Relaxed structures: Fm-3m PbS(110) on Pnma GdGaO3(100)

3 cells of PbS(110) on 2 of GdGaO3(100), with [1-1-2] along [010]; the film is strained by +4.1% and +2.7% in the plane and −2.7% along its normal. The learned potential PET-MAD placed the film on the substrate, for up to three pairs of terminations. DFT then relaxed up to 6 Å on each side of the interface, with the rest of the substrate held and the rest of the film rigid, and the same atoms of each slab alone.

The interface (28 Ga, 28 Gd, 84 O, 33 Pb and 33 S atoms), relaxed in r2SCAN+rVV10:
206
Lattice="0 7.5784 0 -10.5705 0 0 0 0 56" pbc="T T F"
O -7.02 0.148 7.577
O -1.735 0.148 7.577
O -7.021 3.644 7.574
O -1.736 3.644 7.574
O -10.012 1.896 8.188
O -4.726 1.896 8.188
Gd -7.769 5.686 8.206
Gd -2.484 5.686 8.206
Ga -5.401 0.13 8.542
Ga -0.116 0.13 8.542
Ga -5.403 3.662 8.54
Ga -0.117 3.662 8.54
O -5.602 5.684 8.538
O -0.316 5.684 8.538
Gd -7.876 1.897 8.665
Gd -2.591 1.897 8.665
O -9.004 4.185 9.507
O -3.719 4.185 9.507
O -9.005 7.183 9.507
O -3.719 7.183 9.507
O -6.291 0.395 10.21
O -1.006 0.395 10.21
O -6.295 3.39 10.206
O -1.009 3.39 10.206
Gd -10.424 5.684 10.823
Gd -5.139 5.684 10.823
O -8.491 1.895 10.977
O -3.206 1.895 10.977
Ga -7.94 0.022 11.176
Ga -2.655 0.022 11.176
Ga -7.94 3.769 11.177
Ga -2.655 3.769 11.177
O -7.388 5.684 11.305
O -2.103 5.684 11.305
Gd -5.368 1.895 11.589
Gd -0.083 1.895 11.589
O -9.503 4.203 12.311
O -4.218 4.203 12.311
O -9.502 7.164 12.312
O -4.216 7.164 12.312
O -6.88 0.392 12.848
O -1.595 0.392 12.848
O -6.88 3.397 12.848
O -1.595 3.397 12.848
Gd -8.016 5.684 13.606
Gd -2.731 5.684 13.606
O -10.043 1.895 13.788
O -4.758 1.895 13.788
Ga -5.285 0 13.954
Ga 0 0 13.954
Ga -5.285 3.789 13.954
Ga 0 3.789 13.954
O -5.813 5.684 14.12
O -0.527 5.684 14.12
Gd -7.84 1.895 14.301
Gd -2.554 1.895 14.301
O -8.975 4.181 15.059
O -3.69 4.181 15.059
O -8.975 7.186 15.059
O -3.69 7.186 15.059
O -6.333 0.392 15.613
O -1.048 0.392 15.613
O -6.333 3.397 15.613
O -1.048 3.397 15.613
Gd -10.482 5.684 16.37
Gd -5.197 5.684 16.37
O -8.455 1.895 16.552
O -3.17 1.895 16.552
Ga -7.928 0 16.718
Ga -2.643 0 16.718
Ga -7.928 3.789 16.718
Ga -2.643 3.789 16.718
O -7.4 5.684 16.884
O -2.115 5.684 16.884
Gd -5.374 1.895 17.066
Gd -0.088 1.895 17.066
O -9.523 4.181 17.823
O -4.238 4.181 17.823
O -9.523 7.186 17.823
O -4.238 7.186 17.823
O -6.88 0.392 18.377
O -1.595 0.392 18.377
O -6.88 3.397 18.377
O -1.595 3.397 18.377
Gd -8.016 5.684 19.134
Gd -2.731 5.684 19.134
O -10.043 1.895 19.316
O -4.758 1.895 19.316
Ga -5.285 0 19.482
Ga 0 0 19.482
Ga -5.285 3.789 19.482
Ga 0 3.789 19.482
O -5.813 5.684 19.648
O -0.527 5.684 19.648
Gd -7.84 1.895 19.83
Gd -2.554 1.895 19.83
O -8.975 4.181 20.587
O -3.69 4.181 20.587
O -8.975 7.186 20.587
O -3.69 7.186 20.587
O -6.346 0.401 21.14
O -1.05 0.394 21.149
O -6.348 3.419 21.142
O -1.058 3.388 21.152
Gd -10.472 5.689 21.86
Gd -5.216 5.654 21.87
O -8.448 1.899 22.144
O -3.141 1.897 22.104
Ga -2.634 7.572 22.242
Ga -7.908 0.003 22.277
Ga -7.927 3.801 22.261
Ga -2.649 3.79 22.265
O -2.101 5.674 22.387
O -7.415 5.69 22.485
Gd -5.376 1.932 22.609
Gd -0.137 1.891 22.655
O -4.247 7.158 23.244
O -9.574 4.121 23.256
O -4.255 4.177 23.344
O -9.548 7.23 23.28
O -6.818 0.434 23.943
O -6.838 3.427 23.95
O -1.628 0.37 23.985
O -1.608 3.42 24.014
Gd -2.696 5.676 24.632
O -4.767 1.862 24.825
Gd -8.001 5.658 24.791
Ga -5.202 7.48 24.848
Ga -10.531 3.926 24.913
O -10.309 1.865 25.018
Ga -10.443 7.495 24.953
Ga -5.225 3.779 25.123
O -0.538 5.739 25.188
Gd -8.009 2.026 25.341
O -5.841 5.704 25.358
Gd -2.681 1.823 25.494
O -8.978 3.988 25.902
O -8.774 7.463 25.9
O -3.699 7.24 25.955
O -3.535 4.095 26.054
S -6.267 3.089 27.344
Pb -4.548 5.64 27.613
S -2.403 1.256 28.191
Pb -0.911 3.629 28.166
Pb -8.387 0.597 28.297
S -9.914 6.044 28.447
Pb -4.644 2.108 29.651
S -2.678 4.797 29.889
S -6.299 7.314 29.946
S -9.882 2.398 30.028
Pb -8.149 4.688 30.06
Pb -1.127 7.231 30.156
S -3.073 0.832 32.141
Pb -1.073 3.487 32.146
S -9.868 5.738 32.143
Pb -4.594 6.07 32.096
Pb -7.973 1.02 32.161
S -6.413 3.299 32.155
S -9.903 2.165 34.147
Pb -4.618 2.165 34.147
Pb -8.141 4.691 34.147
S -2.856 4.691 34.147
S -6.379 7.217 34.147
Pb -1.094 7.217 34.147
Pb -8.141 0.902 36.191
S -2.856 0.902 36.191
S -6.379 3.428 36.191
Pb -1.094 3.428 36.191
S -9.903 5.954 36.191
Pb -4.618 5.954 36.191
S -9.903 2.165 38.235
Pb -4.618 2.165 38.235
Pb -8.141 4.691 38.235
S -2.856 4.691 38.235
S -6.379 7.217 38.235
Pb -1.094 7.217 38.235
Pb -8.141 0.902 40.28
S -2.856 0.902 40.28
S -6.379 3.428 40.28
Pb -1.094 3.428 40.28
S -9.903 5.954 40.28
Pb -4.618 5.954 40.28
S -9.903 2.165 42.324
Pb -4.618 2.165 42.324
Pb -8.141 4.691 42.324
S -2.856 4.691 42.324
S -6.379 7.217 42.324
Pb -1.094 7.217 42.324
Pb -8.224 0.767 44.306
S -2.739 1.078 44.272
Pb -1.177 3.293 44.306
S -6.262 3.604 44.272
Pb -4.7 5.819 44.306
S -9.786 6.13 44.272
S -10.014 2.018 46.642
Pb -4.682 2.091 46.56
S -2.967 4.544 46.642
Pb -8.205 4.617 46.56
S -6.49 7.07 46.642
Pb -1.158 7.143 46.56
S -3.055 0.632 48.333
S -6.579 3.158 48.333
S -10.102 5.684 48.333
Pb -8.092 0.99 48.415
Pb -1.045 3.516 48.415
Pb -4.569 6.042 48.415

The strained slab of Fm-3m PbS(110) alone (33 Pb and 33 S atoms), relaxed in r2SCAN+rVV10:
66
Lattice="0 7.5784 0 -10.5705 0 0 0 0 33.6" pbc="T T F"
Pb -8.37 0.578 6.639
Pb -1.324 3.106 6.641
Pb -4.846 5.632 6.639
S -2.846 0.959 6.704
S -6.369 3.485 6.702
S -9.893 6.01 6.706
S -9.984 2.052 8.414
S -2.938 4.579 8.416
S -6.46 7.104 8.415
Pb -4.724 2.037 8.481
Pb -8.246 4.563 8.482
Pb -1.2 7.089 8.482
Pb -8.25 0.755 10.722
Pb -1.202 3.281 10.723
Pb -4.726 5.808 10.723
S -2.766 1.073 10.751
S -6.29 3.598 10.751
S -9.812 6.124 10.752
S -9.923 2.158 12.707
Pb -4.638 2.158 12.707
Pb -8.162 4.684 12.707
S -2.876 4.684 12.707
S -6.4 7.21 12.707
Pb -1.115 7.21 12.707
Pb -8.162 0.895 14.752
S -2.876 0.895 14.752
S -6.4 3.421 14.752
Pb -1.115 3.421 14.752
S -9.923 5.947 14.752
Pb -4.638 5.947 14.752
S -9.923 2.158 16.796
Pb -4.638 2.158 16.796
Pb -8.162 4.684 16.796
S -2.876 4.684 16.796
S -6.4 7.21 16.796
Pb -1.115 7.21 16.796
Pb -8.162 0.895 18.841
S -2.876 0.895 18.841
S -6.4 3.421 18.841
Pb -1.115 3.421 18.841
S -9.923 5.947 18.841
Pb -4.638 5.947 18.841
S -9.923 2.158 20.885
Pb -4.638 2.158 20.885
Pb -8.162 4.684 20.885
S -2.876 4.684 20.885
S -6.4 7.21 20.885
Pb -1.115 7.21 20.885
S -2.759 1.071 22.833
S -6.283 3.597 22.833
S -9.806 6.123 22.833
Pb -8.244 0.759 22.866
Pb -1.197 3.285 22.866
Pb -4.721 5.812 22.866
Pb -4.702 2.083 25.12
Pb -8.226 4.609 25.12
Pb -1.179 7.135 25.12
S -10.034 2.01 25.202
S -2.987 4.536 25.202
S -6.511 7.063 25.202
S -3.076 0.625 26.894
S -6.599 3.151 26.894
S -10.123 5.677 26.894
Pb -8.113 0.983 26.976
Pb -1.065 3.509 26.976
Pb -4.589 6.035 26.976
